Relaxed structures from a DFT study of Ru at the Σ9 (111)/(-1-15)[1-10] asymmetric tilt grain boundary in fcc Cu

They can include metastable forms and reference structures, such as a clean host or a free molecule. Learned potentials proposed many of the starting structures, and made any amorphous part.

A periodic cell (Cu215Ru), relaxed in r2SCAN with the first 36 atoms held:
216
Lattice="7.5851 0 0 0 13.1378 0 0 6.1468 25.0538" pbc="T T T"
Cu 1.896 10.55 0.314
Cu 4.425 10.55 0.314
Cu 6.953 10.55 0.314
Cu 0.632 3.901 0.611
Cu 3.16 3.901 0.611
Cu 5.689 3.901 0.611
Cu 0.632 8.397 0.719
Cu 3.16 8.397 0.719
Cu 5.689 8.397 0.719
Cu 0.632 12.744 0.746
Cu 3.16 12.744 0.746
Cu 5.689 12.744 0.746
Cu 1.896 1.789 0.836
Cu 4.425 1.789 0.836
Cu 6.953 1.789 0.836
Cu 1.896 6.117 0.781
Cu 4.425 6.117 0.781
Cu 6.953 6.117 0.781
Cu 0.632 15.671 23.063
Cu 3.16 15.671 23.063
Cu 5.689 15.671 23.063
Cu 1.896 9.427 23.231
Cu 4.425 9.427 23.231
Cu 6.953 9.427 23.231
Cu 0.632 18.055 23.549
Cu 3.16 18.055 23.549
Cu 5.689 18.055 23.549
Cu 0.632 11.553 23.761
Cu 3.16 11.553 23.761
Cu 5.689 11.553 23.761
Cu 0.632 7.413 23.896
Cu 3.16 7.413 23.896
Cu 5.689 7.413 23.896
Cu 1.896 13.727 23.872
Cu 4.425 13.727 23.872
Cu 6.953 13.727 23.872
Cu 0.636 9.904 2.622
Cu 3.164 9.905 2.622
Cu 5.693 9.904 2.623
Cu 1.899 12.034 2.745
Cu 4.428 12.035 2.747
Cu 6.956 12.034 2.746
Cu 0.635 1.084 2.837
Cu 3.163 1.084 2.839
Cu 5.691 1.084 2.839
Cu 1.901 3.296 2.791
Cu 4.429 3.296 2.79
Cu 6.956 3.296 2.791
Cu 0.635 5.447 2.808
Cu 3.163 5.447 2.806
Cu 5.692 5.447 2.806
Cu 1.9 7.671 2.76
Cu 4.427 7.669 2.762
Cu 6.956 7.671 2.76
Cu 1.905 9.16 4.746
Cu 4.432 9.16 4.746
Cu 6.961 9.159 4.746
Cu 0.64 6.948 4.815
Cu 3.166 6.946 4.816
Cu 5.698 6.947 4.816
Cu 0.64 11.325 4.788
Cu 3.167 11.326 4.789
Cu 5.697 11.325 4.789
Cu 0.64 2.566 4.869
Cu 3.169 2.567 4.871
Cu 5.695 2.567 4.873
Cu 1.903 4.744 4.881
Cu 4.432 4.744 4.879
Cu 6.96 4.744 4.881
Cu 1.903 13.511 4.851
Cu 4.432 13.51 4.853
Cu 6.961 13.51 4.851
Cu 0.642 8.427 6.832
Cu 3.169 8.427 6.83
Cu 5.699 8.427 6.831
Cu 1.905 1.844 6.937
Cu 4.433 1.845 6.939
Cu 6.963 1.845 6.938
Cu 1.904 6.226 6.889
Cu 4.434 6.23 6.884
Cu 6.963 6.227 6.889
Cu 1.905 10.602 6.851
Cu 4.434 10.603 6.85
Cu 6.963 10.602 6.85
Cu 0.642 12.803 6.877
Cu 3.168 12.8 6.872
Cu 5.7 12.799 6.872
Cu 0.64 4.012 6.964
Cu 3.169 4.013 6.966
Cu 5.697 4.012 6.967
Cu 0.645 5.51 8.938
Cu 3.179 5.51 8.935
Cu 5.698 5.511 8.935
Cu 1.911 7.722 8.911
Cu 4.438 7.726 8.905
Cu 6.966 7.723 8.911
Cu 0.646 9.865 8.931
Cu 3.174 9.868 8.93
Cu 5.703 9.868 8.93
Cu 1.911 12.084 8.879
Cu 4.439 12.086 8.881
Cu 6.969 12.084 8.879
Cu 0.646 14.285 9.005
Cu 3.173 14.271 8.982
Cu 5.701 14.271 8.98
Cu 1.911 3.27 9.09
Cu 4.436 3.264 9.088
Cu 6.96 3.269 9.093
Cu 0.648 7.048 10.938
Cu 5.703 7.05 10.936
Cu 3.179 7.05 10.935
Cu 0.651 11.367 10.873
Cu 3.181 11.369 10.873
Cu 5.705 11.37 10.872
Cu 1.929 4.804 10.964
Cu 4.441 4.773 10.975
Cu 6.952 4.803 10.965
Cu 1.919 13.538 10.982
Cu 6.961 13.537 10.979
Cu 4.44 13.555 10.979
Cu 1.915 9.26 11.132
Cu 4.445 9.261 11.123
Cu 6.971 9.263 11.134
Ru 0.647 15.775 11.422
Cu 3.193 15.761 11.429
Cu 5.688 15.759 11.434
Cu 0.644 5.525 12.879
Cu 3.175 5.546 12.891
Cu 5.7 5.546 12.891
Cu 1.915 11.847 12.875
Cu 6.97 11.847 12.874
Cu 4.442 11.858 12.872
Cu 1.905 7.718 13.016
Cu 4.435 7.726 13.014
Cu 6.966 7.719 13.017
Cu 1.924 14.346 13.238
Cu 6.966 14.344 13.236
Cu 4.444 14.363 13.236
Cu 0.648 9.846 13.571
Cu 3.178 9.848 13.57
Cu 5.704 9.847 13.569
Cu 1.909 3.596 13.718
Cu 4.437 3.611 13.739
Cu 6.966 3.595 13.718
Cu 0.649 12.731 14.728
Cu 3.18 12.731 14.732
Cu 5.703 12.732 14.731
Cu 1.902 6.094 14.867
Cu 4.435 6.096 14.868
Cu 6.966 6.095 14.868
Cu 1.917 8.492 15.328
Cu 4.444 8.493 15.328
Cu 6.969 8.493 15.328
Cu 0.648 15.125 15.272
Cu 3.178 15.124 15.283
Cu 5.703 15.124 15.282
Cu 1.909 10.883 15.763
Cu 4.437 10.882 15.772
Cu 6.965 10.884 15.763
Cu 0.64 4.322 15.95
Cu 3.167 4.322 15.947
Cu 5.7 4.322 15.947
Cu 1.909 13.426 16.721
Cu 4.438 13.425 16.728
Cu 6.967 13.426 16.719
Cu 0.644 6.872 16.832
Cu 3.173 6.869 16.829
Cu 5.699 6.87 16.831
Cu 0.644 9.272 17.355
Cu 3.171 9.269 17.358
Cu 5.701 9.269 17.358
Cu 1.904 15.822 17.363
Cu 4.434 15.825 17.37
Cu 6.964 15.822 17.363
Cu 0.639 11.646 17.899
Cu 3.166 11.646 17.898
Cu 5.698 11.646 17.898
Cu 1.903 5.108 18.015
Cu 4.431 5.108 18.014
Cu 6.96 5.108 18.014
Cu 0.641 14.153 18.769
Cu 3.169 14.155 18.768
Cu 5.699 14.155 18.768
Cu 1.906 7.611 18.877
Cu 4.434 7.614 18.879
Cu 6.962 7.611 18.877
Cu 1.901 9.986 19.423
Cu 4.43 9.988 19.423
Cu 6.958 9.986 19.423
Cu 0.638 16.576 19.415
Cu 3.164 16.578 19.414
Cu 5.698 16.578 19.414
Cu 1.901 12.385 19.943
Cu 4.429 12.385 19.942
Cu 6.958 12.385 19.943
Cu 0.636 5.834 20.058
Cu 3.164 5.837 20.057
Cu 5.693 5.837 20.057
Cu 1.903 14.944 20.835
Cu 4.431 14.944 20.834
Cu 6.959 14.944 20.836
Cu 0.637 8.376 21.013
Cu 3.166 8.376 21.017
Cu 5.694 8.377 21.017
Cu 0.631 10.764 21.455
Cu 3.16 10.763 21.455
Cu 5.689 10.763 21.455
Cu 1.898 17.276 21.506
Cu 4.426 17.276 21.503
Cu 6.955 17.276 21.506
Cu 0.637 13.163 21.898
Cu 3.166 13.163 21.898
Cu 5.694 13.162 21.898
Cu 1.897 6.528 22.046
Cu 4.425 6.527 22.047
Cu 6.954 6.528 22.046

A periodic cell (Cu215Ru), relaxed in r2SCAN with the first 36 atoms held:
216
Lattice="7.5851 0 0 0 13.1378 0 0 6.1468 25.0538" pbc="T T T"
Cu 1.896 10.55 0.314
Cu 4.425 10.55 0.314
Cu 6.953 10.55 0.314
Cu 0.632 3.901 0.611
Cu 3.16 3.901 0.611
Cu 5.689 3.901 0.611
Cu 0.632 8.397 0.719
Cu 3.16 8.397 0.719
Cu 5.689 8.397 0.719
Cu 0.632 12.744 0.746
Cu 3.16 12.744 0.746
Cu 5.689 12.744 0.746
Cu 1.896 1.789 0.836
Cu 4.425 1.789 0.836
Cu 6.953 1.789 0.836
Cu 1.896 6.117 0.781
Cu 4.425 6.117 0.781
Cu 6.953 6.117 0.781
Cu 0.632 15.671 23.063
Cu 3.16 15.671 23.063
Cu 5.689 15.671 23.063
Cu 1.896 9.427 23.231
Cu 4.425 9.427 23.231
Cu 6.953 9.427 23.231
Cu 0.632 18.055 23.549
Cu 3.16 18.055 23.549
Cu 5.689 18.055 23.549
Cu 0.632 11.553 23.761
Cu 3.16 11.553 23.761
Cu 5.689 11.553 23.761
Cu 0.632 7.413 23.896
Cu 3.16 7.413 23.896
Cu 5.689 7.413 23.896
Cu 1.896 13.727 23.872
Cu 4.425 13.727 23.872
Cu 6.953 13.727 23.872
Cu 0.636 9.897 2.627
Cu 3.164 9.898 2.623
Cu 5.693 9.899 2.623
Cu 1.898 12.029 2.743
Cu 4.427 12.03 2.744
Cu 6.956 12.028 2.743
Cu 0.635 1.081 2.837
Cu 3.163 1.081 2.834
Cu 5.692 1.081 2.834
Cu 1.901 3.293 2.788
Cu 4.429 3.293 2.792
Cu 6.958 3.293 2.789
Cu 0.636 5.442 2.808
Cu 3.164 5.443 2.807
Cu 5.693 5.443 2.807
Cu 1.9 7.665 2.762
Cu 4.428 7.664 2.761
Cu 6.957 7.665 2.763
Cu 1.905 9.149 4.75
Cu 4.432 9.149 4.745
Cu 0.64 6.938 4.819
Cu 3.169 6.937 4.819
Cu 5.696 6.937 4.819
Cu 6.96 9.149 4.75
Cu 0.639 11.314 4.787
Cu 3.166 11.315 4.786
Cu 5.696 11.315 4.786
Cu 1.904 13.503 4.845
Cu 4.431 13.503 4.845
Cu 6.959 13.502 4.845
Cu 0.64 2.563 4.868
Cu 3.168 2.562 4.867
Cu 5.697 2.561 4.866
Cu 1.904 4.736 4.883
Cu 4.432 4.74 4.884
Cu 6.961 4.736 4.883
Cu 0.641 8.413 6.837
Cu 3.17 8.413 6.832
Cu 5.695 8.413 6.833
Cu 4.432 10.587 6.846
Cu 1.906 1.835 6.927
Cu 4.434 1.836 6.924
Cu 6.962 1.835 6.926
Cu 1.905 6.214 6.892
Cu 4.432 6.217 6.896
Cu 6.961 6.214 6.893
Cu 1.903 10.588 6.853
Cu 6.961 10.589 6.852
Cu 0.641 12.786 6.862
Cu 3.169 12.785 6.865
Cu 5.697 12.785 6.865
Cu 0.64 4.003 6.972
Cu 3.169 4.001 6.968
Cu 5.697 4.001 6.967
Cu 3.173 5.487 8.947
Cu 5.701 5.487 8.947
Cu 1.911 7.709 8.909
Cu 4.437 7.71 8.912
Cu 6.964 7.709 8.911
Cu 0.644 9.857 8.942
Cu 3.17 9.854 8.93
Cu 5.702 9.855 8.93
Cu 1.905 12.074 8.88
Cu 4.438 12.068 8.873
Cu 6.972 12.074 8.879
Cu 0.644 5.494 8.951
Cu 0.645 14.262 8.961
Cu 3.177 14.259 8.963
Cu 5.699 14.259 8.963
Cu 4.437 3.248 9.093
Cu 1.91 3.251 9.093
Cu 6.965 3.252 9.094
Cu 0.649 7.037 10.938
Cu 3.179 7.033 10.936
Cu 5.702 7.034 10.935
Cu 0.649 11.36 10.895
Cu 3.181 11.368 10.864
Cu 5.704 11.368 10.865
Cu 1.913 4.764 10.985
Cu 4.44 4.756 10.984
Cu 6.967 4.765 10.986
Cu 1.912 13.575 10.958
Cu 4.441 13.553 10.969
Cu 6.97 13.573 10.958
Cu 1.913 9.255 11.134
Cu 4.444 9.251 11.111
Cu 6.972 9.257 11.134
Cu 0.648 15.762 11.42
Cu 3.178 15.754 11.427
Cu 5.703 15.755 11.426
Cu 1.946 11.942 12.841
Cu 6.93 11.941 12.843
Cu 0.642 5.551 12.891
Cu 3.174 5.551 12.893
Cu 5.695 5.551 12.892
Cu 4.44 11.875 12.865
Cu 1.91 7.721 13.016
Cu 4.433 7.737 13.013
Cu 6.957 7.721 13.013
Cu 1.919 14.395 13.226
Cu 4.447 14.356 13.229
Cu 6.973 14.394 13.226
Ru 0.644 9.916 13.535
Cu 3.188 9.875 13.559
Cu 5.688 9.871 13.561
Cu 1.905 3.627 13.746
Cu 4.435 3.603 13.721
Cu 6.964 3.628 13.743
Cu 0.647 12.726 14.715
Cu 3.176 12.745 14.732
Cu 5.703 12.746 14.733
Cu 1.903 6.1 14.875
Cu 4.432 6.106 14.873
Cu 6.96 6.1 14.872
Cu 1.917 8.5 15.329
Cu 4.438 8.509 15.326
Cu 6.964 8.498 15.327
Cu 0.646 15.124 15.278
Cu 3.174 15.131 15.277
Cu 5.706 15.132 15.278
Cu 1.907 10.889 15.77
Cu 4.436 10.896 15.773
Cu 6.964 10.89 15.771
Cu 0.639 4.325 15.958
Cu 3.171 4.327 15.954
Cu 5.695 4.328 15.953
Cu 1.906 13.427 16.72
Cu 4.437 13.429 16.721
Cu 6.969 13.428 16.721
Cu 0.641 6.875 16.834
Cu 3.171 6.877 16.835
Cu 5.696 6.878 16.834
Cu 0.642 9.274 17.355
Cu 3.173 9.275 17.362
Cu 5.697 9.275 17.361
Cu 1.907 15.824 17.368
Cu 4.434 15.825 17.367
Cu 6.961 15.825 17.368
Cu 0.64 11.653 17.905
Cu 3.167 11.651 17.901
Cu 5.697 11.651 17.901
Cu 1.903 5.112 18.015
Cu 4.43 5.109 18.019
Cu 6.957 5.113 18.016
Cu 0.641 14.159 18.769
Cu 3.172 14.155 18.767
Cu 5.697 14.156 18.768
Cu 1.904 7.618 18.879
Cu 4.433 7.616 18.886
Cu 6.961 7.617 18.877
Cu 1.9 9.992 19.42
Cu 4.429 9.993 19.429
Cu 6.959 9.991 19.42
Cu 0.638 16.582 19.414
Cu 3.165 16.578 19.416
Cu 5.695 16.579 19.416
Cu 1.901 12.39 19.945
Cu 4.43 12.391 19.947
Cu 6.958 12.39 19.945
Cu 0.634 5.84 20.058
Cu 3.162 5.838 20.058
Cu 5.693 5.838 20.058
Cu 1.903 14.945 20.832
Cu 4.431 14.948 20.836
Cu 6.96 14.945 20.833
Cu 0.636 8.379 21.018
Cu 3.163 8.38 21.019
Cu 5.694 8.38 21.018
Cu 0.632 10.766 21.454
Cu 3.156 10.768 21.454
Cu 5.692 10.768 21.454
Cu 1.897 17.277 21.505
Cu 4.426 17.279 21.505
Cu 6.954 17.277 21.506
Cu 0.638 13.164 21.899
Cu 3.166 13.167 21.899
Cu 5.695 13.167 21.899
Cu 1.897 6.529 22.047
Cu 4.425 6.529 22.047
Cu 6.954 6.529 22.047

A periodic cell (Cu215Ru), relaxed in r2SCAN with the first 36 atoms held:
216
Lattice="7.5851 0 0 0 13.1378 0 0 6.1468 25.0538" pbc="T T T"
Cu 1.896 10.55 0.314
Cu 4.425 10.55 0.314
Cu 6.953 10.55 0.314
Cu 0.632 3.901 0.611
Cu 3.16 3.901 0.611
Cu 5.689 3.901 0.611
Cu 0.632 8.397 0.719
Cu 3.16 8.397 0.719
Cu 5.689 8.397 0.719
Cu 0.632 12.744 0.746
Cu 3.16 12.744 0.746
Cu 5.689 12.744 0.746
Cu 1.896 1.789 0.836
Cu 4.425 1.789 0.836
Cu 6.953 1.789 0.836
Cu 1.896 6.117 0.781
Cu 4.425 6.117 0.781
Cu 6.953 6.117 0.781
Cu 0.632 15.671 23.063
Cu 3.16 15.671 23.063
Cu 5.689 15.671 23.063
Cu 1.896 9.427 23.231
Cu 4.425 9.427 23.231
Cu 6.953 9.427 23.231
Cu 0.632 18.055 23.549
Cu 3.16 18.055 23.549
Cu 5.689 18.055 23.549
Cu 0.632 11.553 23.761
Cu 3.16 11.553 23.761
Cu 5.689 11.553 23.761
Cu 0.632 7.413 23.896
Cu 3.16 7.413 23.896
Cu 5.689 7.413 23.896
Cu 1.896 13.727 23.872
Cu 4.425 13.727 23.872
Cu 6.953 13.727 23.872
Cu 0.633 9.903 2.623
Cu 3.163 9.903 2.623
Cu 5.691 9.905 2.62
Cu 1.898 12.037 2.742
Cu 4.425 12.037 2.74
Cu 6.955 12.037 2.741
Cu 0.634 1.092 2.832
Cu 3.164 1.092 2.831
Cu 5.691 1.09 2.832
Cu 1.901 3.303 2.788
Cu 4.429 3.304 2.789
Cu 6.957 3.303 2.79
Cu 0.635 5.452 2.813
Cu 3.163 5.452 2.812
Cu 5.692 5.452 2.812
Cu 1.899 7.67 2.763
Cu 4.428 7.67 2.765
Cu 6.955 7.671 2.766
Cu 1.902 9.158 4.748
Cu 4.432 9.159 4.75
Cu 5.696 6.95 4.829
Cu 0.639 6.95 4.827
Cu 3.166 6.951 4.826
Cu 6.956 9.159 4.751
Cu 0.638 11.326 4.781
Cu 3.164 11.327 4.78
Cu 5.694 11.327 4.776
Cu 1.902 13.522 4.834
Cu 4.429 13.519 4.835
Cu 6.96 13.52 4.835
Cu 0.639 2.579 4.866
Cu 3.167 2.58 4.866
Cu 5.695 2.579 4.864
Cu 1.903 4.753 4.89
Cu 4.43 4.754 4.891
Cu 6.96 4.753 4.891
Cu 0.638 8.431 6.842
Cu 3.167 8.431 6.842
Cu 5.694 8.429 6.848
Cu 1.902 10.604 6.844
Cu 4.43 10.606 6.84
Cu 6.959 10.605 6.842
Cu 0.642 12.808 6.844
Cu 3.166 12.808 6.844
Cu 5.696 12.809 6.84
Cu 1.904 1.858 6.923
Cu 4.431 1.858 6.92
Cu 6.961 1.859 6.92
Cu 1.903 6.239 6.909
Cu 4.429 6.236 6.907
Cu 6.961 6.237 6.907
Cu 0.64 4.023 6.977
Cu 3.167 4.023 6.977
Cu 5.696 4.024 6.975
Cu 1.908 12.106 8.847
Cu 4.44 12.109 8.84
Cu 6.962 12.109 8.84
Cu 1.907 7.742 8.94
Cu 4.432 7.732 8.929
Cu 6.964 7.733 8.928
Cu 0.638 9.882 8.935
Cu 3.171 9.884 8.933
Cu 5.698 9.883 8.924
Cu 0.644 5.512 8.96
Cu 3.17 5.512 8.961
Cu 5.7 5.515 8.96
Cu 0.642 14.284 8.958
Cu 3.173 14.284 8.958
Cu 5.699 14.286 8.95
Cu 1.907 3.269 9.098
Cu 4.437 3.272 9.101
Cu 6.962 3.272 9.101
Cu 0.624 11.449 10.828
Cu 5.705 11.429 10.832
Cu 3.198 11.452 10.827
Cu 1.91 4.774 10.992
Cu 4.437 4.782 10.992
Cu 6.966 4.783 10.991
Cu 0.643 7.048 10.962
Cu 3.175 7.05 10.964
Cu 5.7 7.067 10.951
Cu 1.907 13.592 10.958
Cu 4.442 13.604 10.957
Cu 6.959 13.604 10.958
Cu 4.459 9.311 11.134
Cu 6.945 9.308 11.136
Ru 1.91 9.325 11.213
Cu 5.702 15.781 11.448
Cu 0.645 15.774 11.452
Cu 3.172 15.771 11.45
Cu 1.911 11.826 12.823
Cu 4.44 11.85 12.841
Cu 6.967 11.851 12.841
Cu 0.642 5.54 12.91
Cu 3.17 5.541 12.911
Cu 5.698 5.56 12.902
Cu 4.432 7.747 13.02
Cu 6.962 7.745 13.021
Cu 1.902 7.694 13.082
Cu 1.916 14.337 13.23
Cu 4.441 14.348 13.229
Cu 6.976 14.349 13.23
Cu 0.648 9.859 13.608
Cu 3.173 9.856 13.606
Cu 5.703 9.871 13.614
Cu 1.907 3.591 13.73
Cu 4.44 3.6 13.728
Cu 6.961 3.601 13.728
Cu 0.653 12.709 14.705
Cu 3.171 12.709 14.705
Cu 5.705 12.711 14.707
Cu 1.903 6.079 14.903
Cu 4.432 6.103 14.881
Cu 6.96 6.103 14.881
Cu 4.446 8.492 15.347
Cu 6.968 8.493 15.347
Cu 0.645 15.108 15.272
Cu 3.177 15.108 15.271
Cu 5.704 15.112 15.272
Cu 1.914 8.49 15.361
Cu 1.91 10.885 15.794
Cu 4.435 10.883 15.784
Cu 6.969 10.883 15.784
Cu 3.173 4.305 15.948
Cu 5.695 4.315 15.947
Cu 0.632 4.305 15.95
Cu 1.909 13.411 16.709
Cu 4.438 13.408 16.705
Cu 6.965 13.409 16.705
Cu 0.638 6.869 16.848
Cu 3.174 6.869 16.848
Cu 5.699 6.867 16.85
Cu 0.642 9.27 17.372
Cu 3.174 9.27 17.372
Cu 5.701 9.268 17.379
Cu 1.905 15.809 17.358
Cu 4.435 15.807 17.361
Cu 6.959 15.807 17.362
Cu 0.64 11.648 17.913
Cu 3.168 11.648 17.914
Cu 5.697 11.645 17.91
Cu 1.901 5.097 18.008
Cu 4.428 5.096 18.013
Cu 6.958 5.096 18.014
Cu 0.64 14.145 18.757
Cu 3.171 14.145 18.756
Cu 5.698 14.143 18.76
Cu 1.904 7.611 18.891
Cu 4.432 7.611 18.893
Cu 6.962 7.61 18.893
Cu 1.903 9.986 19.433
Cu 4.428 9.987 19.434
Cu 6.962 9.987 19.434
Cu 0.637 16.569 19.409
Cu 3.165 16.569 19.409
Cu 5.694 16.57 19.41
Cu 4.43 12.387 19.95
Cu 6.959 12.387 19.95
Cu 1.901 12.388 19.951
Cu 0.635 5.826 20.056
Cu 3.162 5.826 20.056
Cu 5.691 5.827 20.056
Cu 1.903 14.938 20.826
Cu 4.431 14.939 20.828
Cu 6.959 14.939 20.827
Cu 0.637 8.377 21.029
Cu 3.165 8.377 21.029
Cu 5.694 8.377 21.025
Cu 0.634 10.766 21.46
Cu 3.16 10.766 21.46
Cu 5.689 10.766 21.456
Cu 1.897 17.27 21.503
Cu 4.425 17.27 21.504
Cu 6.954 17.269 21.504
Cu 0.637 13.166 21.901
Cu 3.167 13.166 21.901
Cu 5.694 13.165 21.902
Cu 1.896 6.522 22.046
Cu 4.425 6.523 22.045
Cu 6.954 6.522 22.045

A periodic cell (Cu215Ru), relaxed in r2SCAN with the first 36 atoms held:
216
Lattice="7.5851 0 0 0 13.1378 0 0 6.1468 25.0538" pbc="T T T"
Cu 1.896 10.55 0.314
Cu 4.425 10.55 0.314
Cu 6.953 10.55 0.314
Cu 0.632 3.901 0.611
Cu 3.16 3.901 0.611
Cu 5.689 3.901 0.611
Cu 0.632 8.397 0.719
Cu 3.16 8.397 0.719
Cu 5.689 8.397 0.719
Cu 0.632 12.744 0.746
Cu 3.16 12.744 0.746
Cu 5.689 12.744 0.746
Cu 1.896 1.789 0.836
Cu 4.425 1.789 0.836
Cu 6.953 1.789 0.836
Cu 1.896 6.117 0.781
Cu 4.425 6.117 0.781
Cu 6.953 6.117 0.781
Cu 0.632 15.671 23.063
Cu 3.16 15.671 23.063
Cu 5.689 15.671 23.063
Cu 1.896 9.427 23.231
Cu 4.425 9.427 23.231
Cu 6.953 9.427 23.231
Cu 0.632 18.055 23.549
Cu 3.16 18.055 23.549
Cu 5.689 18.055 23.549
Cu 0.632 11.553 23.761
Cu 3.16 11.553 23.761
Cu 5.689 11.553 23.761
Cu 0.632 7.413 23.896
Cu 3.16 7.413 23.896
Cu 5.689 7.413 23.896
Cu 1.896 13.727 23.872
Cu 4.425 13.727 23.872
Cu 6.953 13.727 23.872
Cu 0.636 9.899 2.622
Cu 3.164 9.899 2.622
Cu 5.692 9.898 2.627
Cu 1.899 12.03 2.741
Cu 4.427 12.031 2.741
Cu 6.956 12.031 2.742
Cu 0.635 1.083 2.835
Cu 3.164 1.083 2.834
Cu 5.692 1.083 2.834
Cu 1.901 3.294 2.792
Cu 4.429 3.295 2.79
Cu 6.958 3.295 2.79
Cu 0.636 5.444 2.81
Cu 3.163 5.444 2.81
Cu 5.692 5.444 2.81
Cu 1.899 7.665 2.764
Cu 4.428 7.665 2.762
Cu 6.957 7.665 2.762
Cu 4.432 9.15 4.747
Cu 1.905 9.15 4.747
Cu 6.962 9.15 4.747
Cu 0.639 6.938 4.823
Cu 3.169 6.938 4.823
Cu 5.696 6.938 4.822
Cu 0.64 11.317 4.78
Cu 3.168 11.317 4.78
Cu 5.696 11.32 4.783
Cu 1.904 13.507 4.841
Cu 4.432 13.507 4.841
Cu 6.96 13.507 4.842
Cu 0.64 2.565 4.871
Cu 3.169 2.565 4.87
Cu 5.697 2.566 4.866
Cu 1.904 4.739 4.89
Cu 4.431 4.74 4.889
Cu 6.961 4.739 4.889
Cu 0.641 8.415 6.835
Cu 3.169 8.414 6.835
Cu 5.698 8.416 6.832
Cu 1.905 10.592 6.842
Cu 4.433 10.591 6.842
Cu 6.961 10.592 6.842
Cu 1.906 1.84 6.931
Cu 4.434 1.841 6.926
Cu 6.961 1.841 6.926
Cu 1.904 6.216 6.901
Cu 4.434 6.216 6.905
Cu 6.96 6.215 6.905
Cu 0.641 12.791 6.854
Cu 3.17 12.79 6.854
Cu 5.698 12.794 6.857
Cu 0.64 4.006 6.98
Cu 3.168 4.005 6.979
Cu 5.697 4.005 6.974
Cu 1.91 7.715 8.914
Cu 4.441 7.713 8.912
Cu 6.965 7.713 8.912
Cu 0.644 9.861 8.923
Cu 3.173 9.861 8.923
Cu 5.702 9.86 8.924
Cu 1.91 12.08 8.857
Cu 4.44 12.079 8.859
Cu 6.966 12.08 8.859
Cu 0.649 5.493 8.968
Cu 3.17 5.493 8.968
Cu 5.701 5.487 8.969
Cu 0.644 14.266 8.965
Cu 3.176 14.266 8.964
Cu 5.702 14.267 8.964
Cu 1.909 3.259 9.108
Cu 4.436 3.255 9.1
Cu 6.966 3.256 9.102
Cu 0.646 11.382 10.849
Cu 3.183 11.381 10.849
Cu 5.707 7.049 10.946
Cu 0.65 7.061 10.94
Cu 3.179 7.064 10.939
Cu 5.708 11.379 10.853
Cu 1.911 4.75 11.026
Cu 4.44 4.756 11.005
Cu 6.97 4.756 11.007
Cu 1.914 13.544 10.952
Cu 4.444 13.558 10.961
Cu 6.967 13.558 10.961
Cu 1.916 9.281 11.128
Cu 4.446 9.275 11.122
Cu 6.972 9.275 11.122
Cu 0.652 15.737 11.425
Cu 3.171 15.735 11.423
Cu 5.705 15.74 11.41
Cu 1.913 11.83 12.844
Cu 4.439 11.875 12.845
Cu 6.973 11.874 12.845
Cu 0.622 5.615 12.898
Cu 3.191 5.618 12.895
Cu 5.7 5.589 12.901
Cu 1.905 7.766 13.024
Cu 4.442 7.77 13.024
Cu 6.955 7.77 13.024
Cu 1.916 14.284 13.212
Cu 4.446 14.374 13.223
Cu 6.974 14.372 13.224
Ru 1.908 3.597 13.644
Cu 0.643 9.877 13.61
Cu 3.181 9.876 13.611
Cu 5.704 9.894 13.601
Cu 4.455 3.637 13.719
Cu 6.943 3.633 13.719
Cu 0.649 12.713 14.715
Cu 3.178 12.713 14.715
Cu 5.706 12.737 14.71
Cu 1.904 6.112 14.876
Cu 4.434 6.12 14.885
Cu 6.957 6.121 14.885
Cu 1.913 8.503 15.347
Cu 4.442 8.509 15.345
Cu 6.97 8.51 15.345
Cu 0.646 15.112 15.262
Cu 3.178 15.112 15.262
Cu 5.703 15.137 15.267
Cu 1.911 10.891 15.794
Cu 4.444 10.897 15.791
Cu 6.964 10.898 15.79
Cu 0.639 4.318 15.928
Cu 3.164 4.317 15.929
Cu 5.695 4.333 15.951
Cu 1.91 13.42 16.71
Cu 4.441 13.424 16.709
Cu 6.965 13.424 16.709
Cu 0.643 6.879 16.845
Cu 3.17 6.879 16.845
Cu 5.699 6.88 16.846
Cu 0.642 9.276 17.374
Cu 3.175 9.276 17.374
Cu 5.701 9.279 17.375
Cu 1.905 15.821 17.35
Cu 4.432 15.822 17.356
Cu 6.963 15.822 17.355
Cu 0.641 11.655 17.91
Cu 3.17 11.654 17.91
Cu 5.698 11.655 17.916
Cu 1.902 5.104 18.004
Cu 4.426 5.105 18.008
Cu 6.962 5.106 18.008
Cu 0.643 14.154 18.755
Cu 3.17 14.155 18.757
Cu 5.699 14.157 18.76
Cu 1.905 7.619 18.892
Cu 4.436 7.615 18.892
Cu 6.959 7.616 18.892
Cu 1.903 9.994 19.432
Cu 4.43 9.992 19.435
Cu 6.96 9.992 19.435
Cu 0.639 16.575 19.404
Cu 3.163 16.576 19.404
Cu 5.694 16.578 19.409
Cu 1.902 12.394 19.949
Cu 4.429 12.395 19.948
Cu 6.96 12.395 19.948
Cu 0.637 5.832 20.053
Cu 3.162 5.832 20.053
Cu 5.692 5.833 20.056
Cu 1.903 14.944 20.828
Cu 4.431 14.945 20.827
Cu 6.96 14.945 20.826
Cu 0.637 8.38 21.025
Cu 3.166 8.38 21.024
Cu 5.694 8.383 21.031
Cu 0.633 10.77 21.459
Cu 3.16 10.77 21.458
Cu 5.689 10.773 21.457
Cu 1.897 17.273 21.503
Cu 4.424 17.274 21.501
Cu 6.956 17.274 21.501
Cu 0.638 13.169 21.901
Cu 3.166 13.17 21.901
Cu 5.694 13.17 21.901
Cu 1.897 6.525 22.045
Cu 4.425 6.526 22.044
Cu 6.955 6.526 22.043
